Relaxed structures: amorphous Si87Ca13 oxide

A learned potential made each cell by melting and quenching, and DFT then relaxed it at 0 K.

A cell of the glass, with its volume free (Ca5O65Si30), relaxed in r2SCAN+rVV10:
100
Lattice="11.3711 0 0 0 11.3711 0 0 0 11.3711" pbc="T T T"
Ca 11.008 6.729 0.193
O 9.404 8.595 0.168
O 6.868 8.127 0.481
O 6.663 2.631 0.646
O 4.976 4.735 0.734
Si 2.576 8.069 0.703
Si 6.578 9.759 0.815
O 10.322 11.076 0.784
O 1.037 8.286 0.871
O 1.721 2.361 1.013
Si 5.164 3.092 0.956
O 3.178 6.523 0.987
O 3.415 11.06 0.965
Ca 1.234 0.246 1.057
Si 9.456 9.792 1.296
O 7.95 10.355 1.392
O 5.547 9.771 2.038
O 10.015 6.172 2.098
O 3.362 8.678 2.061
Ca 5.188 7.134 2.198
Si 3.956 10.213 2.175
O 4.878 2.728 2.506
O 9.959 9.316 2.738
O 0.741 10.803 3.176
Si 9.583 5.652 3.511
O 9.67 3.988 3.616
O 3.72 10.925 3.575
O 3.392 4.528 3.715
O 6.028 4.718 3.74
Si 4.792 3.682 3.795
Si 11.137 9.59 3.805
O 8.087 6.19 3.973
O 10.973 1.673 4.292
O 0.852 3.863 4.323
O 0.435 8.235 4.258
O 5.549 7.143 4.383
Si 0.462 0.354 4.586
Si 10.738 3.26 4.575
Si 6.637 5.97 4.639
Si 2.169 4.618 4.776
O 10.538 6.085 4.806
O 1.887 6.218 4.903
O 10.815 10.538 5.121
Si 3.165 10.802 5.103
O 1.923 0.549 5.244
O 4.776 2.913 5.21
Si 0.435 6.96 5.24
O 2.712 9.347 5.467
Ca 3.723 7.561 5.895
O 4.457 11.243 5.983
O 10.213 3.445 6.086
O 2.67 4.055 6.221
O 6.735 5.626 6.223
Si 4.05 3.298 6.629
O 0.54 7.171 6.817
O 6.465 1.382 6.912
Si 4.987 0.737 7.212
O 3.89 1.923 7.445
O 4.919 4.292 7.53
Si 9.914 3.311 7.646
Si 5.868 5.594 7.604
O 4.963 6.92 7.727
O 8.941 2.007 7.883
O 0.616 0.568 8.198
Si 7.495 1.299 8.168
O 2.717 7.753 8.219
O 0.532 9.258 8.208
O 9.27 4.683 8.251
Si 1.035 7.704 8.298
O 11.342 3.118 8.383
O 7.559 11.107 8.611
O 5.129 11.248 8.573
O 6.84 5.411 8.875
O 5.109 8.96 9.059
Si 0.354 10.562 9.091
Si 0.651 1.883 9.152
Si 4.093 7.671 9.16
Si 6.366 10.087 9.235
O 6.828 2.21 9.365
Si 8.301 5.136 9.464
O 0.504 6.88 9.521
O 7.562 8.851 9.478
O 10.151 10.75 9.602
O 2.133 2.183 9.701
O 4.366 6.272 10.019
Ca 3.575 10.753 10.163
O 8.675 6.515 10.296
O 1.361 10.692 10.328
O 11.102 1.634 10.503
O 8.37 3.957 10.578
Si 9.977 0.505 10.744
Si 7.619 2.525 10.738
Si 8.103 7.99 10.696
O 3.332 8.467 10.668
O 2.594 4.441 10.881
O 6.074 10.523 10.857
O 8.594 1.263 10.976
Si 2.562 2.822 11.152
O 4.157 2.391 11.287
Si 3.752 5.468 11.259

A cell of the glass, with its volume free (Ca4O64Si30), relaxed in r2SCAN+rVV10:
98
Lattice="11.3677 0 0 0 11.3677 0 0 0 11.3677" pbc="T T T"
O 8.155 5.429 0.246
O 6.12 7.32 0.268
Si 8.335 9.471 0.343
O 3.897 5.405 0.431
O 4.618 0.206 0.498
Si 5.097 4.318 0.58
Si 0.112 6.827 0.717
O 4.518 2.842 0.766
O 1.425 5.909 0.875
O 9.584 10.188 1.019
O 0.399 8.293 1.346
O 6.99 9.53 1.252
Si 4.594 1.393 1.522
O 9.56 3.531 1.523
Si 9.06 5.079 1.548
O 10.329 6.07 1.536
Si 2.82 5.643 1.6
Si 6.084 8.213 1.647
O 5.987 4.779 1.833
O 10.38 1.095 1.993
O 4.707 8.862 2.217
O 5.985 1.513 2.446
Si 9.962 10.967 2.371
Si 10.418 2.607 2.535
O 0.585 3.068 2.542
O 2.826 4.339 2.558
O 3.176 6.828 2.638
O 3.401 1.336 2.66
O 6.626 7.238 2.802
O 8.263 5.267 2.939
Si 0.65 8.835 2.851
O 2.206 9.228 3.041
Si 6.671 5.608 3.089
O 11.136 10.158 3.122
Si 3.521 8.307 3.163
O 8.628 11.018 3.27
Si 1.636 3.796 3.502
O 0.222 7.635 3.847
Si 6.154 1.658 4.027
O 9.925 2.688 4.086
O 0.947 5.058 4.227
Si 3.306 1.51 4.276
O 7.363 2.606 4.507
O 5.997 5.253 4.456
O 2.304 2.796 4.597
O 6.465 0.154 4.675
O 4.792 2.238 4.714
O 3.917 8.232 4.761
Si 8.04 11.011 4.758
Si 0.54 6.461 4.905
O 3.161 0.215 5.135
Si 8.815 2.349 5.197
O 8.051 9.541 5.348
O 8.852 0.766 5.615
Ca 4.705 4.378 5.826
O 10.605 6.172 5.789
O 1.784 6.967 5.801
Ca 4.745 10.343 6.028
Si 3.261 7.516 6.122
O 8.965 3.22 6.529
O 8.468 7.385 6.725
O 4.16 6.373 6.775
Si 7.788 8.848 6.806
Si 9.819 6.614 7.126
O 3.157 8.813 7.14
O 6.237 8.852 7.144
O 0.66 1.175 7.584
O 5.146 0.359 7.724
O 8.655 9.79 7.817
O 5.336 3.289 7.91
Si 9.155 3.757 8.042
O 9.484 5.31 7.999
O 10.819 7.557 7.965
Si 4.76 1.742 8.351
Ca 5.377 7.307 8.526
O 3.16 1.951 8.569
Si 1.888 0.942 8.678
Si 2.855 9.254 8.719
O 2.455 10.82 8.697
Si 10.989 1.519 8.841
O 10.381 3 8.767
O 7.815 3.481 8.911
O 9.733 0.519 9.009
O 1.578 8.416 9.243
Si 9.272 10.351 9.166
Si 6.29 3.344 9.329
O 7.275 6.705 9.364
Si 11.366 8.118 9.364
O 4.208 9.013 9.52
O 5.759 1.831 9.715
O 10.54 9.487 9.679
O 0.856 1.319 9.929
Ca 5.558 10.762 10.151
O 8.049 10.291 10.299
O 5.834 4.376 10.468
O 11.161 7.011 10.516
Si 7.542 6.772 10.905
O 8.633 7.937 11.357
